Relaxed crystal structures

LiHo3Ge2O8F2 (C2/c), relaxed in HSE06:
{"group": "C2/c", "cell": {"a": 17.554, "b": 5.051, "c": 11.598, "beta": 130.65}, "sites": [["Li", "4c", 0.25, 0.25, 0], ["Ho", "4e", 0, 0.7112, 0.25], ["Ho", "8f", 0.1224, 0.2954, 0.1516], ["Ge", "8f", 0.1443, 0.2649, 0.4891], ["O", "8f", 0.0326, 0.425, 0.4281], ["O", "8f", 0.1316, 0.078, 0.9758], ["O", "8f", 0.1552, 0.4311, 0.367], ["O", "8f", 0.2273, 0.4019, 0.6701], ["F", "8f", 0.0714, 0.0881, 0.6714]]}

BaGe2O5 (Cmce), relaxed in PBEsol:
{"group": "Cmce", "cell": {"a": 5.536, "b": 9.868, "c": 14.27}, "sites": [["Ba", "8f", 0, 0.1628, 0.0817], ["Ge", "8f", 0, -0.0045, 0.3596], ["Ge", "8f", 0, 0.1722, 0.8185], ["O", "8e", 0.25, 0.2518, 0.25], ["O", "8f", 0, -0.0041, 0.2377], ["O", "8f", 0, 0.1675, 0.401], ["O", "16g", 0.2429, 0.0913, 0.908]]}
